Relaxed structures from a DFT study of gaseous CBrI; name: bromoiodomethylene

They can include metastable forms and fragments. An ion may have rearranged or come apart. Learned potentials proposed many of the starting structures.

The neutral form of CBrI (1 Br, 1 C and 1 I atoms, singlet), relaxed in ωB97X-D3(BJ):
3
pbc="F F F"
C 0.259 0.641 0.294
Br -1.465 0.058 0.675
I 1.207 -0.699 -0.969

The cation of CBrI (1 Br, 1 C and 1 I atoms, charge +1, doublet), relaxed in ωB97X-D3(BJ):
3
pbc="F F F"
C 0.151 0.381 0.151
Br -1.447 0.31 0.829
I 1.296 -0.69 -0.979

The anion of CBrI (1 Br, 1 C and 1 I atoms, charge -1, doublet), relaxed in ωB97X-D3(BJ):
3
pbc="F F F"
C 0.292 0.745 0.331
Br -1.54 0.004 0.697
I 1.248 -0.749 -1.028
